Relaxed structures from a DFT study of a free-standing (100) film of 8 cation layers cut from tetragonal (P42/nmc) ZrO2; indexed on a 3.6 × 3.6 × 5.2 Å cell, with 1 NH3 taken up on each face per 37 Å² cell

They can include metastable forms, forms that only their symmetry keeps from distorting, and reference structures, such as a clean host or a free molecule. Many lattices were held, and may come from another functional. Learned potentials proposed many of the starting structures, and made any amorphous part.

A film (6 H, 2 N, 32 O and 16 Zr atoms), relaxed in r2SCAN+rVV10:
56
Lattice="5.2038 0 0 0 7.1895 0 0 0 31.5" pbc="T T F"
H 2.604 2.604 6.978
H 3.559 3.933 7.085
N 3.016 3.267 7.624
H 4.038 1.889 8.588
O 4.08 1.237 9.323
O 1.095 5.505 9.351
Zr 2.263 3.821 9.526
O 3.598 5.475 9.473
O 1.443 1.855 9.595
Zr 2.322 7.186 9.762
Zr 4.902 5.412 11.013
O 3.566 3.452 11.103
Zr 5.123 1.832 11.19
O 0.918 3.72 11.287
O 0.912 7.128 11.32
O 3.539 0.033 11.368
O 1.511 1.804 12.966
O 4.184 5.275 12.985
O 4.133 1.866 13.071
Zr 2.589 3.597 13.07
Zr 2.537 0.019 13.182
O 1.625 5.404 13.251
Zr 5.183 1.799 14.848
O 1.061 3.55 14.814
Zr 0.013 5.384 14.798
O 3.663 7.162 14.844
O 1.055 0.045 14.909
O 3.677 3.616 14.873
Zr 2.628 3.607 16.617
O 1.558 5.333 16.63
O 4.157 1.708 16.655
O 1.571 1.863 16.703
O 4.171 5.478 16.655
Zr 2.609 7.179 16.737
O 0.974 7.176 18.174
O 3.733 3.61 18.344
Zr 0.049 1.787 18.43
Zr 0.01 5.397 18.447
O 1.117 3.611 18.571
O 3.69 7.166 18.593
O 1.658 1.644 20.093
Zr 2.59 3.598 20.119
O 1.651 5.567 20.128
O 4.213 2.058 20.353
O 4.211 5.093 20.432
Zr 2.916 0.011 20.516
O 1.335 3.603 21.834
Zr 0.366 1.697 21.933
O 4.33 7.188 21.92
Zr 0.419 5.53 21.982
O 1.622 0.02 22.2
N 4.562 2.348 23.587
O 5.137 5.193 23.869
H 3.834 1.813 24.046
H 4.669 3.251 24.043
H 4.78 5.797 24.522

A film (6 H, 2 N, 32 O and 16 Zr atoms), relaxed in r2SCAN+rVV10:
56
Lattice="5.2038 0 0 0 7.1895 0 0 0 31.5" pbc="T T F"
H 3.11 6.817 7.005
O 2.683 0.234 7.613
H 3.877 1.676 8.396
H 4.78 2.986 8.63
N 4.063 2.418 9.078
O 1.034 5.257 9.322
O 3.551 5.318 9.489
Zr 2.193 6.951 9.499
O 1.443 1.745 9.648
Zr 2.287 3.614 9.748
Zr 4.862 5.37 11.02
O 3.51 0.183 11.072
Zr 5.073 1.755 11.165
O 0.848 3.656 11.331
O 0.857 7.049 11.256
O 3.487 3.533 11.359
O 1.45 1.764 12.964
O 4.134 5.515 12.97
Zr 2.566 0.003 13.078
O 4.074 1.73 13.058
Zr 2.464 3.568 13.172
O 1.583 5.397 13.225
Zr 5.146 1.764 14.796
O 0.972 3.55 14.821
O 3.617 3.621 14.848
Zr 5.186 5.419 14.768
O 1.029 0.036 14.872
O 3.608 7.173 14.865
O 1.572 5.357 16.628
O 4.196 5.41 16.635
O 1.629 1.843 16.68
O 4.188 1.773 16.652
Zr 2.658 3.629 16.705
Zr 2.618 7.163 16.732
Zr 0.136 1.826 18.328
O 1.017 7.185 18.275
O 3.73 3.664 18.443
Zr 0.035 5.39 18.422
O 1.151 3.629 18.536
O 3.671 7.068 18.53
O 4.318 1.86 20.141
O 1.753 1.736 20.169
O 1.744 5.534 20.244
Zr 2.731 3.638 20.335
O 4.295 5.21 20.428
Zr 2.942 0.022 20.48
Zr 0.314 1.779 21.752
O 1.158 3.648 21.852
O 4.254 0.075 22.011
Zr 0.408 5.632 22.001
O 1.567 0.135 22.178
N 3.741 2.975 22.422
H 3.025 2.406 22.87
H 3.927 3.716 23.104
O 5.12 5.158 23.887
H 4.692 5.764 24.495

A film (6 H, 2 N, 32 O and 16 Zr atoms), relaxed in r2SCAN+rVV10:
56
Lattice="5.2038 0 0 0 7.1895 0 0 0 32.5" pbc="T T F"
H 1.33 0.003 6.996
H 2.621 0.829 7.641
H 2.619 6.36 7.636
N 2.039 0 7.717
O 0.394 1.815 9.716
O 0.393 5.372 9.715
O 2.856 1.849 9.773
O 2.855 5.339 9.773
Zr 1.535 3.594 10.135
Zr 1.517 7.188 10.057
Zr 4.189 1.798 11.289
Zr 4.189 5.39 11.288
O 0.091 7.188 11.516
O 2.783 -0.001 11.644
O 0.119 3.594 11.572
O 2.801 3.594 11.698
O 3.762 1.783 13.422
O 3.761 5.405 13.422
O 1.231 1.795 13.55
O 1.231 5.393 13.549
Zr 2.261 -0.001 13.73
Zr 2.252 3.594 13.748
Zr 4.96 1.792 15.087
Zr 4.959 5.396 15.085
O 0.789 3.594 15.293
O 0.799 7.188 15.289
O 3.469 0.001 15.365
O 3.468 3.594 15.366
O 4.337 1.796 17.138
O 4.338 5.392 17.138
O 1.803 1.798 17.215
O 1.813 5.391 17.211
Zr 2.846 0.004 17.416
Zr 2.847 3.59 17.418
Zr 0.341 1.797 18.773
Zr 0.351 5.392 18.755
O 1.371 0.001 18.954
O 1.371 3.593 18.955
O 4.044 0.013 19.081
O 4.045 3.581 19.081
O 5.005 5.392 20.806
O 5.024 1.797 20.859
O 2.484 5.392 20.931
O 2.512 1.798 20.987
Zr 3.618 3.596 21.215
Zr 3.618 7.188 21.215
Zr 1.086 1.797 22.445
Zr 1.068 5.392 22.368
O 4.952 3.647 22.73
O 4.952 7.137 22.73
O 2.21 3.614 22.788
O 2.21 7.171 22.788
N 0.569 1.798 24.786
H 5.192 0.968 24.866
H 5.19 2.627 24.864
H 1.28 1.799 25.504

A film (6 H, 2 N, 32 O and 16 Zr atoms), relaxed in r2SCAN+rVV10:
56
Lattice="5.2038 0 0 0 7.1895 0 0 0 32.5" pbc="T T F"
H 1.284 7.169 6.977
H 2.56 0.836 7.614
N 1.985 0.003 7.705
H 2.575 6.366 7.652
O 0.328 1.831 9.7
O 0.329 5.388 9.7
O 2.79 1.864 9.757
O 2.791 5.352 9.756
Zr 1.454 0.016 10.043
Zr 1.471 3.609 10.121
Zr 4.125 1.813 11.27
Zr 4.126 5.406 11.27
O 0.026 0.015 11.498
O 2.719 0.013 11.63
O 0.052 3.609 11.555
O 2.737 3.61 11.684
O 3.708 1.799 13.409
O 3.707 5.42 13.409
O 1.182 1.811 13.532
O 1.181 5.408 13.531
Zr 2.215 0.014 13.723
Zr 2.207 3.609 13.742
Zr 4.917 1.808 15.066
Zr 4.916 5.412 15.064
O 0.758 0.014 15.273
O 0.749 3.61 15.277
O 3.433 0.017 15.357
O 3.432 3.609 15.358
O 4.338 1.811 17.131
O 4.339 5.409 17.131
O 1.81 1.814 17.215
O 1.819 5.407 17.21
Zr 2.855 0.02 17.422
Zr 2.855 3.606 17.424
Zr 0.362 5.408 18.746
Zr 0.352 1.813 18.764
O 1.387 0.017 18.955
O 1.388 3.609 18.956
O 4.066 0.03 19.081
O 4.066 3.598 19.08
O 5.046 5.408 20.805
O 5.065 1.814 20.86
O 2.528 5.409 20.937
O 2.555 1.814 20.994
Zr 3.659 0.015 21.221
Zr 3.659 3.612 21.221
Zr 1.128 1.814 22.449
Zr 1.11 5.409 22.37
O 4.996 3.665 22.732
O 4.996 7.152 22.732
O 2.253 3.63 22.793
O 2.253 7.188 22.793
N 0.578 1.816 24.784
H 5.194 2.644 24.841
H 5.202 0.984 24.852
H 1.268 1.825 25.523
